Relaxed structures from a DFT study of Al on Hf's site next to interstitial H in HfZrO4 (Pc)

They can include metastable forms and reference structures, such as a clean host or a free molecule. Learned potentials proposed many of the starting structures, and made any amorphous part.

A periodic cell (AlHHf23O96Zr24, charge -2), relaxed in r2SCAN:
145
Lattice="-5.2808 -10.1022 5.078 -5.2348 5.0511 -10.1561 5.2962 -5.0511 -10.1561" pbc="T T T"
Zr -0.111 -1.152 -17.807
O -1.36 0.178 -16.494
O -1.515 -4.991 -16.398
O -0.678 -2.224 -15.96
O -3.33 -7.659 -15.86
Hf 0.221 -3.872 -15.174
Hf -2.404 -1.186 -15.234
Al -2.225 -6.309 -15.055
O -3.653 -5.256 -14.114
O -3.788 -0.208 -13.953
O -1.162 0.191 -13.969
O -1.106 -4.919 -13.948
O -1.886 -7.22 -13.422
O -4.519 -2.919 -13.399
O 0.744 -2.873 -13.377
O -1.885 -2.197 -13.443
O -4.524 -8.011 -13.219
Zr -5.382 -6.212 -12.776
Zr -2.702 -8.898 -12.67
Zr -0.065 -6.224 -12.669
Zr -2.726 -3.924 -12.748
Zr -0.118 -1.177 -12.689
Zr -2.762 1.188 -12.698
Zr 2.615 -3.766 -12.564
O -3.988 -5.257 -11.47
O 3.772 -5.06 -11.45
O -4.017 -10.296 -11.418
O -1.344 -9.918 -11.423
O 1.21 -5.202 -11.364
O -1.383 -4.858 -11.403
O -4.008 -0.183 -11.398
O -1.402 0.194 -11.408
O -0.69 -7.245 -10.87
O -3.324 -2.87 -10.864
O -5.938 -2.196 -10.861
O -0.71 -2.179 -10.86
O -3.347 2.243 -10.9
O -3.277 -7.947 -10.796
O -5.936 -7.228 -10.842
O 1.881 -2.832 -10.774
Hf -2.45 -11.268 -10.213
Hf -5.057 -8.915 -10.164
Hf 0.227 -8.928 -10.169
Hf -2.425 -6.23 -10.153
Hf -5.051 -3.893 -10.171
Hf -2.448 -1.184 -10.15
Hf 2.805 -6.255 -10.118
Hf 0.164 -3.868 -10.132
Hf -5.063 1.158 -10.13
O -3.813 -10.291 -8.899
O -1.187 -9.882 -8.901
O -3.819 -5.239 -8.908
O 1.435 -5.234 -8.862
O -1.198 -4.875 -8.871
O -6.439 -4.849 -8.874
O 4.077 -4.803 -8.914
O -3.811 -0.188 -8.861
O -1.184 0.191 -8.882
O -6.434 0.198 -8.835
O -1.946 -12.275 -8.518
O 0.733 -7.893 -8.403
O -7.179 -2.17 -8.356
O -4.535 2.196 -8.358
O -4.558 -7.937 -8.321
O -7.179 -7.218 -8.332
O -1.93 -7.216 -8.315
O 3.349 -7.211 -8.301
O -4.57 -2.882 -8.315
O 0.678 -2.904 -8.283
O -1.925 -2.174 -8.341
Zr -0.17 -11.288 -7.686
Zr 2.49 -8.971 -7.552
Zr -2.776 -8.937 -7.606
Zr -0.135 -6.253 -7.606
Zr -5.411 -6.235 -7.61
Zr -2.784 -3.862 -7.608
Zr 2.476 -3.887 -7.589
Zr -8.048 -3.812 -7.569
Zr -0.142 -1.182 -7.61
Zr -2.783 1.188 -7.601
Zr -5.456 -1.196 -7.532
O 1.034 -10.136 -6.513
O -4.055 -10.277 -6.35
O -0.988 -12.673 -6.268
O -1.448 -10.009 -6.315
O -4.039 -5.227 -6.343
O 1.228 -5.231 -6.316
O -9.35 -5.07 -6.293
O -6.692 -4.856 -6.321
O -1.408 -4.863 -6.319
O -4.073 -0.165 -6.299
O -1.411 0.182 -6.321
O -3.341 -7.911 -5.784
O 1.903 -7.879 -5.79
O -0.717 -7.276 -5.799
O -5.974 -7.238 -5.782
O -3.346 -2.829 -5.792
O -0.702 -2.189 -5.789
O -3.356 2.202 -5.821
O 1.939 -2.868 -5.741
O -6.014 -2.202 -5.721
Hf 0.196 -8.97 -5.09
Hf -5.084 -8.945 -5.089
Hf -7.726 -6.209 -5.061
Hf -2.436 -6.237 -5.076
Hf -5.077 -3.862 -5.07
Hf 0.184 -3.858 -5.06
Hf 0.25 -13.738 -4.984
Hf -2.354 -11.324 -5.004
Hf -2.438 -1.155 -5.03
H -0.295 -11.659 -4.543
O -3.835 -10.321 -3.83
O -1.258 -9.77 -3.769
O -9.072 -5.204 -3.808
O -3.811 -5.237 -3.829
O -6.437 -4.87 -3.811
O -1.172 -4.879 -3.802
O -3.755 -0.155 -3.757
O -1.129 0.188 -3.787
O -4.561 -7.944 -3.283
O -7.202 -7.219 -3.272
O -4.54 -2.881 -3.27
O -1.895 -2.201 -3.285
O -1.943 -7.183 -3.233
O 0.696 -2.885 -3.246
O -2.001 -12.238 -3.147
Zr -5.397 -6.246 -2.552
Zr -2.757 -3.882 -2.55
Zr -2.79 -8.919 -2.544
Zr -0.132 -6.266 -2.53
Zr -0.141 -1.164 -2.47
O -4.037 -10.29 -1.25
O -1.39 -9.909 -1.252
O -4.025 -5.244 -1.288
O -1.399 -4.869 -1.237
O -5.979 -7.258 -0.764
O -3.36 -2.85 -0.765
O -3.342 -7.902 -0.733
O -0.718 -2.229 -0.67
Hf -2.437 -11.267 0.007
Hf -5.083 -8.926 0.007
Hf -2.452 -6.234 -0.004
O -3.823 -5.223 1.206
O -3.805 -10.279 1.304
O -4.529 -7.889 1.739
